Relaxed point defects in Sr3SiO5 (P4/ncc)

Each is one defect in a periodic cell, named by the atoms that it adds and removes. Nearby atoms may have rearranged, and its site needn't be the most stable one. Unless it was free, the lattice is the bulk crystal's, which may come from another functional.

One interstitial Cl atom (ClO40Si8Sr24, charge -1), loosely relaxed in r2SCAN:
73
Lattice="6.9543 6.9543 0 -6.9543 6.9543 0 0 0 10.789" pbc="T T T"
Sr -5.288 8.534 0.039
Si 5.274 8.575 0.016
Si 1.793 5.119 0.094
Sr -1.402 5.051 0.237
O 6.33 7.376 0.386
O -0.71 7.455 0.377
O 2.662 6.256 0.894
Cl 0.239 11.11 0.928
O -4.537 6.088 1.114
O 0.799 4.511 1.239
O 4.671 9.135 1.419
O -2.282 9.273 1.411
Sr 2.973 10.73 2.457
O 1.615 1.768 2.621
Sr 3.067 3.827 2.562
Sr 0.28 13.484 2.629
O -1.854 5.218 2.677
Sr 0.301 6.608 2.717
Sr -3.218 7.354 2.792
Sr -0.494 3.101 2.921
O 1.592 8.655 2.873
O 5.1 5.266 2.997
Sr 3.729 7.315 2.951
Sr -0.576 9.987 3.165
O 2.22 5.637 4.028
O 1.183 11.523 4.079
O -0.78 1.083 4.403
O -1.22 7.674 4.381
O -2.702 2.827 4.535
O -2.98 9.562 4.573
O -4.267 6.515 4.994
O 0.37 4.13 5.104
Sr -1.97 5.211 5.289
Sr 1.576 1.803 5.373
Si 1.541 5.238 5.447
Si -5.313 5.325 5.441
Si 5.028 8.63 5.413
Si -1.824 8.775 5.431
Sr 4.982 5.168 5.503
Sr 1.752 8.92 5.492
O 3.916 7.458 5.709
O -0.657 9.875 5.809
O 0.96 6.541 6.23
O 0.405 12.926 6.286
O 2.572 4.521 6.51
O 2.411 11.282 6.495
O -1.336 2.181 6.834
O -2.356 8.175 6.816
O -1.589 5.22 7.579
Sr -3.908 6.673 7.828
O 1.594 1.75 7.91
Sr 0.277 3.832 7.903
Sr 2.958 6.674 7.927
O 1.658 8.769 8.147
Sr 0.289 10.867 8.076
O 5.038 5.274 8.209
Sr -0.477 7.278 8.195
Sr 6.54 7.298 8.261
Sr -3.222 10.023 8.264
Sr -3.1 3.298 8.371
O -5.696 5.771 9.448
O -3.164 5.486 9.642
O 1.053 5.724 9.561
O -1.072 9.604 9.659
O 4.184 7.948 9.757
O -3.088 8.12 9.926
O -0.861 2.772 9.959
O 2.798 3.929 10.422
Si -4.525 5.254 10.484
Sr 4.935 5.306 10.685
Sr 1.667 8.462 10.707
O 2.673 10.596 10.718
Si -1.799 8.633 10.768

One interstitial Cl atom (ClO40Si8Sr24, charge +1), loosely relaxed in r2SCAN:
73
Lattice="6.9543 6.9543 0 -6.9543 6.9543 0 0 0 10.789" pbc="T T T"
Sr 1.713 8.622 0.076
O -0.618 0.937 0.913
O 1.023 4.003 0.89
O -0.672 7.854 0.946
O 0.989 11.062 0.933
O -4.48 6.232 0.959
O 2.428 6.2 0.997
O -2.798 9.331 0.981
O 4.148 9.306 0.955
O -1.708 5.107 2.312
O -1.747 12.096 2.319
Sr -0.668 2.983 2.498
Sr 3.14 4.001 2.597
Sr -2.815 7.176 2.56
Sr 3.898 7.354 2.648
Sr 2.989 10.807 2.61
Sr 0.317 13.181 2.587
Sr 0.488 6.42 2.701
Sr -0.462 9.865 2.663
Cl -5.184 8.537 2.855
O 1.72 8.639 2.914
O 1.01 3.694 4.077
O -4.168 5.854 4.27
O 2.784 5.885 4.317
O 5.886 7.539 4.312
O -1.039 7.579 4.338
O -2.511 2.758 4.36
O -2.453 9.782 4.41
O 0.645 11.344 4.399
O 0.407 4.838 4.829
Si 5.204 8.625 5.331
Sr -1.732 12.129 5.339
Si 1.727 12.153 5.326
Sr -1.987 5.172 5.376
Si -1.74 8.654 5.358
Sr 1.779 8.78 5.423
Si 1.83 5.396 5.523
Sr 1.75 1.783 5.682
O -0.683 2.392 6.343
O -5.947 6.293 6.297
O -2.814 7.907 6.346
O 4.135 7.896 6.341
O 1.212 6.567 6.433
O -0.653 9.355 6.367
O 2.517 11.146 6.36
O 2.481 4.272 6.484
O -1.718 5.197 7.81
O -1.688 12.113 7.807
Sr 0.397 3.899 8.045
Sr 6.49 7.334 8.029
Sr -3.919 6.448 8.059
Sr 3.05 6.497 8.139
Sr -0.408 7.409 8.068
Sr 3.918 9.92 8.069
Sr -2.978 9.977 8.062
Sr 0.481 10.821 8.063
O -5.209 8.682 8.229
O 1.77 8.712 8.416
O -1.034 2.751 9.736
O 0.709 5.872 9.727
O -2.491 7.58 9.745
O 0.73 12.866 9.709
O -4.09 4.441 9.773
O 2.887 4.438 9.788
O 4.522 7.52 9.754
O -0.994 9.697 9.767
Sr -1.703 5.18 10.572
Sr -1.682 12.103 10.601
Si 1.753 5.125 10.747
Sr -5.184 8.618 10.679
Si 5.232 8.605 10.731
Si 1.768 12.123 10.736
Si -1.738 8.626 10.752

One interstitial Cl atom (ClO40Si8Sr24, atomic moments summing to 0.9 μB), loosely relaxed in r2SCAN:
73
Lattice="6.9543 6.9543 0 -6.9543 6.9543 0 0 0 10.789" pbc="T T T"
Sr 1.726 8.645 0.056
O 2.448 6.245 0.947
O -4.491 6.255 0.893
O -0.637 7.873 0.92
O 4.136 9.324 0.92
O -0.58 1.037 0.996
O 1.051 4.044 0.967
O -2.764 9.339 0.97
O 0.979 11.079 0.959
O -1.739 5.077 2.233
O -1.751 12.142 2.291
Sr -2.794 7.135 2.491
Sr 3.17 4.014 2.593
Sr 3.921 7.382 2.629
Sr 3.024 10.777 2.597
Sr 0.329 13.196 2.596
Sr 0.509 6.466 2.681
Sr -0.459 9.881 2.696
Sr -0.496 3.121 2.753
Cl -5.115 8.495 2.84
O 1.735 8.679 2.89
O -4.255 5.801 4.222
O -1.047 7.734 4.195
O 1.419 3.76 4.251
O 2.705 5.994 4.324
O 5.912 7.56 4.307
O -2.511 2.75 4.393
O -2.479 9.872 4.516
O 0.491 11.402 4.452
O 0.084 5.177 4.764
Si 5.23 8.623 5.345
Si -1.732 8.675 5.34
Si 1.659 12.128 5.327
Sr -2.129 5.206 5.448
Si 1.664 5.189 5.36
Sr 5.085 5.248 5.351
Sr 1.8 8.575 5.42
Sr -5.145 8.736 5.686
O -0.64 2.391 6.329
O -5.899 6.296 6.346
O -2.781 7.822 6.284
O 2.464 11.081 6.317
O 4.203 7.865 6.374
O -0.628 9.268 6.391
O 2.452 4.231 6.499
O 1.234 6.405 6.49
O -1.694 12.089 7.803
O -1.78 5.15 7.858
Sr 0.408 3.92 7.994
Sr -0.389 7.345 8.037
Sr 6.495 7.337 8.032
Sr -2.986 9.963 8.036
Sr 0.472 10.795 8.012
Sr 3.05 6.434 8.102
Sr -3.937 6.453 8.101
Sr 3.903 9.887 8.075
O -5.186 8.663 8.253
O 1.782 8.666 8.399
O -0.991 2.74 9.725
O 0.685 5.824 9.736
O -2.464 7.577 9.737
O -0.978 9.706 9.744
O 0.686 12.836 9.7
O -4.143 4.401 9.759
O 2.87 4.395 9.81
O 4.595 7.499 9.788
Sr -1.705 5.114 10.557
Sr -1.689 12.082 10.583
Si -1.711 8.631 10.732
Sr -5.202 8.679 10.698
Si 1.739 12.116 10.725
Si 1.755 5.13 10.759
Si 5.273 8.625 10.761

One Si vacancy (O40Si7Sr24), relaxed in r2SCAN:
71
Lattice="6.9543 6.9543 0 0 13.9087 0 13.9087 13.9087 10.789" pbc="T T T"
Si 5.216 8.693 0.01
Si 1.739 5.216 0.076
Sr 1.592 8.64 0.139
Sr 1.885 15.7 0.139
O 2.421 13.3 0.916
O 8.011 17.995 0.916
O 6.406 8.132 0.985
O 4.025 9.254 0.985
O 2.339 6.368 1.054
O 8.093 11.018 1.054
O 5.764 15.13 1.37
O 4.667 16.165 1.37
O 5.222 5.288 2.307
O 5.21 12.098 2.307
Sr 3.884 7.37 2.691
Sr 6.547 10.016 2.691
Sr 10.105 10.83 2.739
Sr 7.281 13.51 2.739
Sr 3.91 14.28 2.742
Sr 6.522 17.015 2.742
Sr 10.007 17.776 2.66
Sr 7.379 20.473 2.66
O 8.636 15.631 3.008
O 8.749 22.618 3.008
O 5.972 7.639 4.41
O 7.549 11.552 4.403
O 9.837 12.788 4.403
O 11.414 16.701 4.41
O 7.546 18.529 4.419
O 9.839 19.72 4.419
O 5.817 14.46 4.461
O 11.568 23.789 4.461
Sr 12.189 12.224 5.341
Sr 12.151 19.071 5.341
Si 8.693 12.17 5.397
Si 12.17 15.647 5.404
Si 8.693 19.124 5.412
Si 12.17 22.602 5.404
Sr 8.639 8.711 5.469
Sr 8.747 15.629 5.469
O 10.983 22 6.347
O 13.357 23.203 6.347
O 9.288 11.023 6.39
O 11.116 14.891 6.399
O 13.224 16.403 6.399
O 9.312 17.981 6.406
O 15.052 20.271 6.39
O 15.028 27.223 6.406
O 12.155 19.181 7.801
O 12.185 26.022 7.801
Sr 13.493 14.316 8.118
Sr 10.847 16.979 8.118
Sr 14.298 17.81 8.149
Sr 16.996 20.439 8.149
Sr 13.538 21.296 8.067
Sr 10.802 23.907 8.067
Sr 14.306 24.666 8.07
Sr 16.988 27.491 8.07
O 15.575 15.653 8.502
O 15.72 22.596 8.502
O 12.688 23.15 9.441
O 18.607 29.007 9.441
O 12.731 16.838 9.825
O 18.564 21.411 9.825
O 16.799 25.479 9.754
O 14.495 26.678 9.754
O 16.777 18.442 9.893
O 14.518 19.807 9.893
Si 15.647 26.079 10.732
Sr 19.072 26.227 10.67
Sr 19.177 32.885 10.67
